Relaxed structures from a DFT study of GeH2 adsorbed on α-cristobalite SiO2(101) with 4.9 single silanols per nm²

They can include metastable forms and reference structures, such as a clean host or a free molecule. Learned potentials proposed many of the starting structures, and made any amorphous part.

A slab (GeH18O64Si32), relaxed in r2SCAN+rVV10 with the first 40 atoms held:
115
Lattice="12.8567 0 0 -2.0524 12.6918 0 0 0 25" pbc="T T F"
H 7.08 2.814 5
H 3.353 5.987 5
H -0.375 9.16 5
H 8.755 12.333 5
H 1.73 0.184 5.474
H 10.859 3.357 5.474
H 7.132 6.53 5.474
H 3.405 9.703 5.474
O 5.86 1.102 6.332
O 2.133 4.275 6.332
O 11.262 7.448 6.332
O 7.535 10.621 6.332
Si 6.589 2.542 6.355
Si 2.862 5.715 6.355
Si -0.866 8.888 6.355
Si 8.264 12.061 6.355
Si 2.254 0.294 6.843
O 9.267 0.518 6.773
Si 11.383 3.467 6.843
O 5.539 3.691 6.773
Si 7.656 6.64 6.843
O 1.812 6.864 6.773
Si 3.929 9.813 6.843
O 10.941 10.037 6.773
O 0 2.816 6.898
O 9.129 5.989 6.898
O 5.402 9.162 6.898
O 1.675 12.335 6.898
Si 5.232 0.017 7.345
O 2.383 1.84 7.29
Si 1.505 3.19 7.345
O 11.512 5.013 7.29
Si 10.634 6.363 7.345
O 7.785 8.186 7.29
Si 6.907 9.536 7.345
O 4.058 11.358 7.29
O 7.806 2.577 7.414
O 4.078 5.75 7.414
O 0.351 8.923 7.414
O 9.48 12.096 7.414
Si 9.109 1.721 7.848
Si 5.378 4.891 7.849
Si 1.65 8.063 7.849
O 10.407 2.679 7.861
O 6.677 5.852 7.864
O 2.953 9.019 7.866
Si 10.777 11.237 7.855
O -0.774 12.189 7.864
O 5.253 0.63 8.838
O 1.529 3.836 8.822
O 10.665 7.021 8.815
O 6.888 10.185 8.824
O 8.941 1.147 9.344
O 5.197 4.309 9.346
O 1.468 7.461 9.338
O 10.56 10.667 9.352
O 0.115 2.152 10.246
O 9.169 5.383 10.207
Si 9.979 6.783 10.25
Si 4.597 0.422 10.298
Si 0.87 3.584 10.269
O 5.449 8.581 10.313
Si 6.247 10 10.289
O 1.709 11.726 10.308
O 3.605 1.663 10.602
O -0.166 4.778 10.604
O 8.971 7.998 10.578
O 5.25 11.206 10.659
Si 9.427 1.403 10.869
Si 5.685 4.528 10.874
Si 1.919 7.684 10.875
Si 11.06 10.854 10.883
O 10.886 0.771 11.132
O 7.154 3.925 11.13
O 3.398 7.078 11.146
O -0.329 10.22 11.07
O 9.569 2.978 11.197
O 5.806 6.111 11.206
O 2.052 9.252 11.218
Si 8.7 4.326 11.35
Si 4.941 7.454 11.344
O -1.664 12.416 11.273
O 5.746 0.44 11.432
Si 12.438 1.117 11.384
O 2.033 3.63 11.393
O 11.134 6.775 11.382
O 7.439 9.999 11.377
Si 1.204 10.62 11.381
Si -0.405 5.909 11.741
Si 8.731 9.105 11.737
O 8.35 0.692 11.823
Si 3.361 2.777 11.752
O 4.627 3.784 11.841
O 0.867 6.906 11.822
Si 5.062 12.345 11.818
O 10.024 10.07 11.852
O -0.19 1.8 12.845
O 8.926 5.007 12.812
O 5.171 8.043 12.886
O 1.421 11.218 12.874
O 8.306 8.358 13.125
H 0.708 1.742 13.198
O 3.011 2.071 13.175
H 9.825 4.953 13.164
O -0.762 5.207 13.165
H 6.093 8.18 13.168
H 8.708 7.504 13.319
O 5.009 11.738 13.303
H 3.527 1.304 13.442
H -0.342 4.365 13.372
H 2.007 10.692 13.445
H 4.396 11.017 13.542
H 2.933 7.469 14.168
Ge 3.731 8.81 14.285
H 4.68 8.339 15.435

A slab (GeH18O64Si32), relaxed in r2SCAN+rVV10 with the first 40 atoms held:
115
Lattice="12.8567 0 0 -2.0524 12.6918 0 0 0 25" pbc="T T F"
H 7.08 2.814 5
H 3.353 5.987 5
H -0.375 9.16 5
H 8.755 12.333 5
H 1.73 0.184 5.474
H 10.859 3.357 5.474
H 7.132 6.53 5.474
H 3.405 9.703 5.474
O 5.86 1.102 6.332
O 2.133 4.275 6.332
O 11.262 7.448 6.332
O 7.535 10.621 6.332
Si 6.589 2.542 6.355
Si 2.862 5.715 6.355
Si -0.866 8.888 6.355
Si 8.264 12.061 6.355
Si 2.254 0.294 6.843
O 9.267 0.518 6.773
Si 11.383 3.467 6.843
O 5.539 3.691 6.773
Si 7.656 6.64 6.843
O 1.812 6.864 6.773
Si 3.929 9.813 6.843
O 10.941 10.037 6.773
O 0 2.816 6.898
O 9.129 5.989 6.898
O 5.402 9.162 6.898
O 1.675 12.335 6.898
Si 5.232 0.017 7.345
O 2.383 1.84 7.29
Si 1.505 3.19 7.345
O 11.512 5.013 7.29
Si 10.634 6.363 7.345
O 7.785 8.186 7.29
Si 6.907 9.536 7.345
O 4.058 11.358 7.29
O 7.806 2.577 7.414
O 4.078 5.75 7.414
O 0.351 8.923 7.414
O 9.48 12.096 7.414
Si 10.773 11.235 7.849
Si 9.108 1.72 7.85
O 10.409 2.675 7.865
Si 5.379 4.894 7.856
O 6.681 5.848 7.863
Si 1.649 8.065 7.857
O 2.954 9.02 7.863
O -0.774 12.185 7.866
O 5.236 0.621 8.844
O 1.541 3.826 8.827
O 10.666 7.008 8.821
O 6.942 10.187 8.819
O 10.505 10.651 9.327
O 8.93 1.146 9.352
O 5.201 4.342 9.366
O 1.462 7.505 9.361
O 0.156 2.113 10.243
O 9.246 5.306 10.219
O 5.51 8.482 10.202
Si 4.608 0.391 10.311
Si 0.897 3.553 10.277
Si 10.011 6.733 10.263
Si 6.294 9.895 10.257
O 1.79 11.667 10.372
O -0.148 4.735 10.624
O 8.973 7.916 10.614
O 5.257 11.085 10.623
O 3.62 1.611 10.668
Si 11.06 10.804 10.838
Si 9.454 1.348 10.873
Si 5.692 4.54 10.9
Si 1.939 7.692 10.9
O -0.333 10.141 10.914
O 10.923 0.735 11.094
O 7.167 3.929 11.123
O 3.424 7.094 11.109
O -1.635 12.36 11.241
O 9.54 2.905 11.278
O 5.801 6.102 11.308
O 2.042 9.244 11.333
O 5.824 0.426 11.393
Si 12.478 1.064 11.366
O 2.058 3.594 11.402
Si 8.716 4.289 11.372
O 11.176 6.752 11.383
Si 4.963 7.479 11.362
O 7.448 9.922 11.384
Si 1.139 10.589 11.408
Si 5.095 12.262 11.705
O 8.422 0.533 11.824
Si 3.383 2.755 11.796
Si -0.37 5.879 11.753
O 0.912 6.859 11.833
Si 8.759 9.046 11.757
O 10.04 10.028 11.829
O 4.656 3.75 11.853
O -0.164 1.725 12.838
O 8.941 4.991 12.825
O 5.161 8.246 12.796
O 0.999 11.183 12.892
H 0.72 1.634 13.218
O 3.038 2.093 13.237
H 9.84 4.936 13.179
O -0.741 5.186 13.179
H 6.047 8.182 13.179
O 8.39 8.341 13.175
H 4.844 10.555 13.194
O 4.846 11.526 13.18
H 8.753 7.466 13.347
H -0.309 4.355 13.4
H 1.726 11.589 13.411
H 3.634 1.424 13.605
H 6.606 1.007 14.593
Ge 3.576 12.475 14.622
H 4.315 11.703 15.759

A slab (GeH18O64Si32), relaxed in r2SCAN+rVV10 with the first 40 atoms held:
115
Lattice="12.8567 0 0 -2.0524 12.6918 0 0 0 25" pbc="T T F"
H 7.08 2.814 5
H 3.353 5.987 5
H -0.375 9.16 5
H 8.755 12.333 5
H 1.73 0.184 5.474
H 10.859 3.357 5.474
H 7.132 6.53 5.474
H 3.405 9.703 5.474
O 5.86 1.102 6.332
O 2.133 4.275 6.332
O 11.262 7.448 6.332
O 7.535 10.621 6.332
Si 6.589 2.542 6.355
Si 2.862 5.715 6.355
Si -0.866 8.888 6.355
Si 8.264 12.061 6.355
Si 2.254 0.294 6.843
O 9.267 0.518 6.773
Si 11.383 3.467 6.843
O 5.539 3.691 6.773
Si 7.656 6.64 6.843
O 1.812 6.864 6.773
Si 3.929 9.813 6.843
O 10.941 10.037 6.773
O 0 2.816 6.898
O 9.129 5.989 6.898
O 5.402 9.162 6.898
O 1.675 12.335 6.898
Si 5.232 0.017 7.345
O 2.383 1.84 7.29
Si 1.505 3.19 7.345
O 11.512 5.013 7.29
Si 10.634 6.363 7.345
O 7.785 8.186 7.29
Si 6.907 9.536 7.345
O 4.058 11.358 7.29
O 7.806 2.577 7.414
O 4.078 5.75 7.414
O 0.351 8.923 7.414
O 9.48 12.096 7.414
Si 1.644 8.062 7.848
Si 9.107 1.721 7.854
O 10.409 2.676 7.863
Si 5.377 4.893 7.856
O 6.68 5.848 7.863
O 2.953 9.012 7.867
Si 10.782 11.239 7.85
O -0.774 12.195 7.864
O 5.268 0.64 8.833
O 1.542 3.835 8.82
O 10.662 7.013 8.821
O 6.912 10.148 8.84
O 1.372 7.477 9.325
O 8.93 1.162 9.359
O 5.193 4.329 9.36
O 10.606 10.664 9.352
O 0.124 2.128 10.213
O 9.238 5.309 10.21
Si 4.625 0.368 10.285
Si 0.887 3.555 10.261
Si 10.022 6.722 10.265
O 5.491 8.488 10.311
Si 6.267 9.905 10.299
O 1.814 11.628 10.252
O 3.589 1.56 10.627
O -0.154 4.736 10.614
O 8.989 7.909 10.645
O 5.281 11.124 10.663
Si 1.929 7.628 10.836
Si 9.425 1.36 10.891
Si 5.674 4.511 10.898
O 3.396 6.972 10.906
Si -1.735 10.865 10.876
O 10.901 0.747 11.113
O 7.158 3.915 11.112
O -0.271 10.241 11.107
O 2.087 9.182 11.246
O 9.538 2.922 11.297
O 5.775 6.066 11.328
O -1.633 12.422 11.277
O 5.779 0.396 11.418
Si 12.447 1.113 11.366
O 2.052 3.573 11.382
Si 8.699 4.297 11.365
O 11.183 6.744 11.386
Si 4.879 7.413 11.369
O 7.471 9.925 11.39
Si 1.285 10.576 11.374
Si 8.802 9.093 11.718
O 8.387 0.572 11.841
Si 3.364 2.703 11.754
O 4.645 3.686 11.834
Si -0.365 5.865 11.757
O 0.918 6.845 11.829
O 10.07 10.07 11.824
Si 5.065 12.262 11.803
O -0.19 1.818 12.819
O 8.902 5.045 12.805
O 4.818 8.079 12.834
O 1.503 11.23 12.847
H 0.708 1.76 13.176
O 2.993 2.012 13.181
H 9.785 4.966 13.193
O -0.728 5.157 13.176
O 8.558 8.381 13.201
H 2.382 11.124 13.233
H -0.376 4.274 13.335
H 8.668 7.42 13.263
O 4.76 11.612 13.253
H 3.434 1.188 13.409
H 5.442 7.858 13.543
H 5.44 11.061 13.672
H 6.581 7.827 14.801
Ge 7.346 9.235 14.773
H 8.409 8.719 15.809

A slab (GeH18O64Si32), relaxed in r2SCAN+rVV10 with the first 40 atoms held:
115
Lattice="12.8567 0 0 -2.0524 12.6918 0 0 0 25" pbc="T T F"
H 7.08 2.814 5
H 3.353 5.987 5
H -0.375 9.16 5
H 8.755 12.333 5
H 1.73 0.184 5.474
H 10.859 3.357 5.474
H 7.132 6.53 5.474
H 3.405 9.703 5.474
O 5.86 1.102 6.332
O 2.133 4.275 6.332
O 11.262 7.448 6.332
O 7.535 10.621 6.332
Si 6.589 2.542 6.355
Si 2.862 5.715 6.355
Si -0.866 8.888 6.355
Si 8.264 12.061 6.355
Si 2.254 0.294 6.843
O 9.267 0.518 6.773
Si 11.383 3.467 6.843
O 5.539 3.691 6.773
Si 7.656 6.64 6.843
O 1.812 6.864 6.773
Si 3.929 9.813 6.843
O 10.941 10.037 6.773
O 0 2.816 6.898
O 9.129 5.989 6.898
O 5.402 9.162 6.898
O 1.675 12.335 6.898
Si 5.232 0.017 7.345
O 2.383 1.84 7.29
Si 1.505 3.19 7.345
O 11.512 5.013 7.29
Si 10.634 6.363 7.345
O 7.785 8.186 7.29
Si 6.907 9.536 7.345
O 4.058 11.358 7.29
O 7.806 2.577 7.414
O 4.078 5.75 7.414
O 0.351 8.923 7.414
O 9.48 12.096 7.414
Si 9.103 1.718 7.849
Si 5.373 4.891 7.848
O 10.407 2.671 7.867
O 6.679 5.843 7.863
Si 1.651 8.065 7.851
O 2.953 9.022 7.862
Si 10.78 11.238 7.855
O -0.774 12.193 7.862
O 5.269 0.672 8.817
O 1.52 3.839 8.82
O 10.68 7.004 8.824
O 6.933 10.161 8.831
O 5.147 4.294 9.329
O 1.465 7.492 9.345
O 8.909 1.141 9.359
O 10.591 10.684 9.361
O 1.76 11.718 10.235
Si 4.598 0.439 10.259
O 0.058 2.211 10.257
Si 0.861 3.621 10.272
O 9.133 5.458 10.255
Si 10.018 6.815 10.279
Si 6.305 9.984 10.304
O 5.479 8.598 10.366
O 3.592 1.649 10.599
O -0.145 4.833 10.613
O 9.051 8.068 10.589
O 5.361 11.274 10.584
Si 5.657 4.525 10.847
Si 9.422 1.446 10.857
Si 1.96 7.719 10.872
Si 11.089 10.912 10.889
O 7.126 3.872 11.025
O 3.423 7.082 11.098
O -0.294 10.3 11.108
O 10.854 0.79 11.161
O 9.545 3.018 11.16
O 5.809 6.096 11.174
O 2.097 9.292 11.22
O -1.663 12.484 11.248
Si 8.639 4.356 11.322
O 5.765 0.449 11.385
Si 12.413 1.163 11.391
O 2.034 3.624 11.383
O 11.163 6.771 11.415
Si 4.96 7.457 11.409
O 7.483 10.019 11.407
Si 1.254 10.657 11.357
Si 3.353 2.769 11.749
O 4.626 3.765 11.837
Si -0.343 5.947 11.783
O 0.891 6.99 11.831
Si 8.797 9.148 11.769
Si 5.05 12.326 11.76
O 8.327 0.76 11.91
O 10.059 10.154 11.874
O 8.835 5.026 12.79
O 1.48 11.326 12.828
O -0.26 1.834 12.861
O 5.103 7.973 12.932
O 4.861 11.503 13.137
H 0.643 1.886 13.202
O 3.004 2.043 13.163
O -0.457 5.254 13.236
O 8.455 8.401 13.169
H 3.402 1.184 13.336
H 12.142 4.329 13.278
H 8.864 7.544 13.335
H 5.983 8.203 13.253
H 2.318 11.116 13.257
H 8.812 4.385 13.516
Ge 8.312 1.778 13.948
H 5.197 11.92 13.941
H 6.763 1.461 13.97
H 8.687 0.375 14.577

A slab (GeH18O64Si32), relaxed in r2SCAN+rVV10 with the first 40 atoms held:
115
Lattice="12.8567 0 0 -2.0524 12.6918 0 0 0 25" pbc="T T F"
H 7.08 2.814 5
H 3.353 5.987 5
H -0.375 9.16 5
H 8.755 12.333 5
H 1.73 0.184 5.474
H 10.859 3.357 5.474
H 7.132 6.53 5.474
H 3.405 9.703 5.474
O 5.86 1.102 6.332
O 2.133 4.275 6.332
O 11.262 7.448 6.332
O 7.535 10.621 6.332
Si 6.589 2.542 6.355
Si 2.862 5.715 6.355
Si -0.866 8.888 6.355
Si 8.264 12.061 6.355
Si 2.254 0.294 6.843
O 9.267 0.518 6.773
Si 11.383 3.467 6.843
O 5.539 3.691 6.773
Si 7.656 6.64 6.843
O 1.812 6.864 6.773
Si 3.929 9.813 6.843
O 10.941 10.037 6.773
O 0 2.816 6.898
O 9.129 5.989 6.898
O 5.402 9.162 6.898
O 1.675 12.335 6.898
Si 5.232 0.017 7.345
O 2.383 1.84 7.29
Si 1.505 3.19 7.345
O 11.512 5.013 7.29
Si 10.634 6.363 7.345
O 7.785 8.186 7.29
Si 6.907 9.536 7.345
O 4.058 11.358 7.29
O 7.806 2.577 7.414
O 4.078 5.75 7.414
O 0.351 8.923 7.414
O 9.48 12.096 7.414
Si 1.646 8.067 7.846
Si 10.777 11.239 7.847
Si 9.109 1.721 7.852
O 10.409 2.678 7.861
Si 5.378 4.891 7.852
O 6.678 5.849 7.864
O 2.954 9.015 7.868
O -0.772 12.187 7.865
O 5.266 0.63 8.836
O 1.552 3.839 8.819
O 10.686 7.014 8.816
O 6.895 10.129 8.853
O 5.19 4.305 9.346
O 1.407 7.508 9.345
O 10.545 10.666 9.336
O 8.947 1.154 9.353
O 0.17 2.104 10.207
O 9.211 5.342 10.187
Si 4.658 0.372 10.306
Si 0.907 3.543 10.261
Si 10.014 6.747 10.251
Si 6.309 9.936 10.348
O 1.833 11.633 10.298
O 5.48 8.537 10.412
O 3.607 1.556 10.641
O -0.147 4.712 10.614
O 9.008 7.953 10.597
O 5.327 11.157 10.722
Si 11.089 10.837 10.848
Si 9.46 1.385 10.874
Si 5.696 4.484 10.874
Si 1.915 7.627 10.869
O 3.396 7.005 11.011
O -0.295 10.18 10.958
O 10.929 0.753 11.097
O 7.178 3.887 11.08
O 9.6 2.958 11.229
Si 8.715 4.301 11.331
O 5.795 6.05 11.276
O -1.61 12.39 11.262
O 5.819 0.42 11.417
Si 12.48 1.088 11.354
O 2.073 3.576 11.381
O 11.173 6.721 11.379
Si 4.919 7.401 11.427
O 2.041 9.181 11.359
O 7.508 9.917 11.429
Si 1.21 10.585 11.353
O 8.411 0.663 11.848
Si 3.384 2.706 11.76
O 4.667 3.689 11.834
Si -0.385 5.838 11.753
O 0.899 6.826 11.836
Si 8.826 9.048 11.783
O 10.089 10.059 11.841
Si 5.121 12.316 11.857
O -0.151 1.793 12.808
O 8.894 5.017 12.787
O 1.353 11.3 12.808
H 3.071 9.349 12.96
H 0.748 1.739 13.162
O 3.019 2.031 13.196
H 9.778 4.962 13.175
O -0.734 5.126 13.173
H 8.689 7.34 13.212
O 8.654 8.303 13.207
H -0.409 4.229 13.309
O 5.007 11.742 13.344
H 3.513 1.246 13.451
H 4.449 10.954 13.526
H 1.377 10.766 13.606
Ge 4.893 8.12 13.692
O 3.646 9.451 13.732
H 6.139 8.775 14.255
H 4.382 7.02 14.623
